Relaxed structures: Fm-3m Pt(100) on P4/nmm PrSF(001)

10 cells of Pt(100) on 5 of PrSF(001), with [021] along [120]; the film is strained by +0.9% and +0.9% in the plane and −1.5% along its normal. The learned potential PET-MAD placed the film on the substrate, for up to three pairs of terminations. DFT then relaxed up to 6 Å on each side of the interface, with the rest of the substrate held and the rest of the film rigid, and the same atoms of each slab alone.

The interface (F30Pr30Pt60S30), relaxed in r2SCAN+rVV10:
150
Lattice="3.9719 7.9439 0 -7.9439 3.9719 0 0 0 44.8" pbc="T T F"
S -5.953 3.972 7.069
S -1.981 3.972 7.069
S -5.953 7.944 7.069
S -1.981 7.944 7.069
S 1.99 7.944 7.069
Pr 0.005 1.981 7.999
Pr -3.967 5.952 7.999
Pr 0.005 5.952 7.999
Pr -3.967 9.924 7.999
Pr 0.005 9.924 7.999
F -1.983 1.982 9.642
F -3.966 3.967 9.644
F 0.006 3.968 9.644
F -5.955 5.954 9.642
F -1.983 5.954 9.642
F 1.989 5.954 9.642
F -3.966 7.939 9.644
F 0.006 7.939 9.644
F -1.983 9.926 9.642
F -3.966 11.911 9.644
Pr -5.957 3.97 11.27
Pr -1.985 3.97 11.27
Pr -5.957 7.942 11.27
Pr -1.985 7.942 11.27
Pr 1.987 7.942 11.27
S -3.972 1.986 12.138
S 0 1.986 12.138
S -3.972 5.958 12.138
S 0 5.958 12.138
S -3.972 9.93 12.138
S -5.958 3.972 14.212
S -1.986 3.972 14.212
S 1.986 3.972 14.212
S -1.986 7.944 14.212
S 1.986 7.944 14.212
Pr -3.972 1.986 15.058
Pr 0 1.986 15.058
Pr -3.972 5.958 15.058
Pr 0 5.958 15.058
Pr -3.972 9.93 15.058
F 0 0 16.639
F -1.986 1.986 16.639
F -3.972 3.972 16.639
F 0 3.972 16.639
F -5.958 5.958 16.639
F -1.986 5.958 16.639
F 1.986 5.958 16.639
F -3.972 7.944 16.639
F 0 7.944 16.639
F -1.986 9.93 16.639
Pr -5.958 3.972 18.221
Pr -1.986 3.972 18.221
Pr 1.986 3.972 18.221
Pr -1.986 7.944 18.221
Pr 1.986 7.944 18.221
S -3.972 1.986 19.067
S 0 1.986 19.067
S -3.972 5.958 19.067
S 0 5.958 19.067
S -3.972 9.93 19.067
S -5.958 3.972 21.14
S -1.986 3.972 21.14
S 1.986 3.972 21.14
S -1.986 7.944 21.14
S 1.986 7.944 21.14
Pr -3.971 1.993 21.98
Pr 0.015 1.987 21.986
Pr -0.003 5.948 21.995
Pr -3.969 5.964 21.998
Pr -3.985 9.923 21.984
F -7.94 3.971 23.544
F -1.995 5.953 23.548
F -0.006 7.939 23.502
F -1.925 2.005 23.565
F -3.964 4.015 23.578
F 0.028 3.951 23.642
F 2.003 5.931 23.602
F -5.957 5.963 23.649
F -2.05 9.926 23.568
F -3.992 7.922 23.65
Pr 1.965 7.944 25.098
Pr -5.941 3.959 25.156
Pr -1.941 3.953 25.205
Pr -1.999 7.962 25.162
Pr -5.962 7.926 25.305
S 0.004 9.917 25.729
S -0.064 5.996 25.916
S 0.054 1.823 26.12
S -3.834 5.961 26.118
S -4.088 10.042 26.077
Pt -1.353 1.459 27.942
Pt -3.673 4.515 27.948
Pt -0.481 6.999 27.935
Pt -2.739 10.166 27.93
Pt -6.413 5.042 27.986
Pt 2.293 6.577 27.961
Pt -3.286 7.432 27.961
Pt -0.073 9.735 27.961
Pt -0.885 4.205 28.097
Pt 1.89 3.83 28.194
Pt -5.293 3.401 29.936
Pt 3.889 7.777 29.946
Pt 1.158 8.195 29.922
Pt -1.633 8.528 29.916
Pt 0.282 2.59 30.027
Pt -2.511 3.042 29.969
Pt 0.713 5.453 30.02
Pt -2.087 5.808 29.979
Pt -4.831 6.16 30.011
Pt -4.392 8.993 29.993
Pt -1.294 1.435 31.912
Pt -0.882 4.223 31.917
Pt -3.675 4.592 31.916
Pt -6.455 4.992 31.916
Pt 2.325 6.599 31.915
Pt -0.457 7.007 31.906
Pt -3.244 7.378 31.912
Pt -6.031 7.786 31.905
Pt -0.089 9.767 31.863
Pt -2.843 10.151 31.901
Pt 0.317 2.62 33.812
Pt -2.463 3.017 33.812
Pt -5.244 3.415 33.812
Pt 0.714 5.401 33.812
Pt -2.066 5.798 33.812
Pt -4.846 6.195 33.812
Pt 3.892 7.784 33.812
Pt 1.111 8.181 33.812
Pt -1.669 8.578 33.812
Pt -4.449 8.975 33.812
Pt -1.27 1.429 35.743
Pt -0.873 4.209 35.743
Pt -3.654 4.606 35.743
Pt -6.434 5.003 35.743
Pt 2.304 6.592 35.743
Pt -0.476 6.989 35.743
Pt -3.256 7.386 35.743
Pt -6.037 7.784 35.743
Pt -0.079 9.77 35.743
Pt -2.859 10.167 35.743
Pt 0.32 2.622 37.627
Pt -2.461 3.019 37.627
Pt -5.241 3.416 37.627
Pt 0.717 5.402 37.627
Pt -2.063 5.799 37.627
Pt -4.844 6.197 37.627
Pt 1.114 8.183 37.627
Pt -1.666 8.58 37.627
Pt -4.447 8.977 37.627
Pt -4.049 11.757 37.627

The strained slab of Fm-3m Pt(100) alone (Pt60), relaxed in r2SCAN+rVV10:
60
Lattice="3.9719 7.9439 0 -7.9439 3.9719 0 0 0 23.04" pbc="T T F"
Pt -1.261 1.421 6.777
Pt -0.864 4.201 6.777
Pt -3.645 4.599 6.777
Pt -6.425 4.996 6.777
Pt 2.313 6.584 6.777
Pt -0.467 6.981 6.777
Pt -3.247 7.379 6.777
Pt -6.028 7.776 6.777
Pt -0.07 9.762 6.777
Pt -2.85 10.159 6.777
Pt 0.326 2.612 8.662
Pt -2.454 3.009 8.661
Pt -5.234 3.407 8.662
Pt 0.724 5.392 8.662
Pt -2.057 5.789 8.662
Pt -4.837 6.187 8.662
Pt 1.121 8.173 8.661
Pt -1.659 8.57 8.661
Pt -4.44 8.967 8.661
Pt -4.043 11.747 8.662
Pt -1.263 1.42 10.574
Pt -0.866 4.2 10.574
Pt -3.646 4.597 10.574
Pt -6.427 4.995 10.574
Pt 2.312 6.583 10.574
Pt -0.469 6.98 10.574
Pt -3.249 7.378 10.574
Pt -6.029 7.775 10.574
Pt -0.072 9.761 10.574
Pt -2.852 10.158 10.574
Pt 0.325 2.611 12.484
Pt -2.455 3.008 12.484
Pt -5.235 3.405 12.484
Pt 0.723 5.392 12.484
Pt -2.058 5.789 12.484
Pt -4.838 6.186 12.484
Pt 1.12 8.172 12.484
Pt -1.661 8.569 12.484
Pt -4.441 8.966 12.484
Pt -4.044 11.747 12.484
Pt -1.262 1.419 14.415
Pt -0.865 4.2 14.415
Pt -3.645 4.597 14.415
Pt -6.426 4.994 14.415
Pt 2.313 6.583 14.415
Pt -0.468 6.98 14.415
Pt -3.248 7.377 14.415
Pt -6.028 7.775 14.415
Pt -0.071 9.761 14.415
Pt -2.851 10.158 14.415
Pt 0.328 2.613 16.299
Pt -2.452 3.01 16.299
Pt -5.233 3.407 16.299
Pt 0.725 5.393 16.299
Pt -2.055 5.79 16.299
Pt -4.835 6.188 16.299
Pt 1.122 8.174 16.299
Pt -1.658 8.571 16.299
Pt -4.438 8.968 16.299
Pt -4.041 11.748 16.299
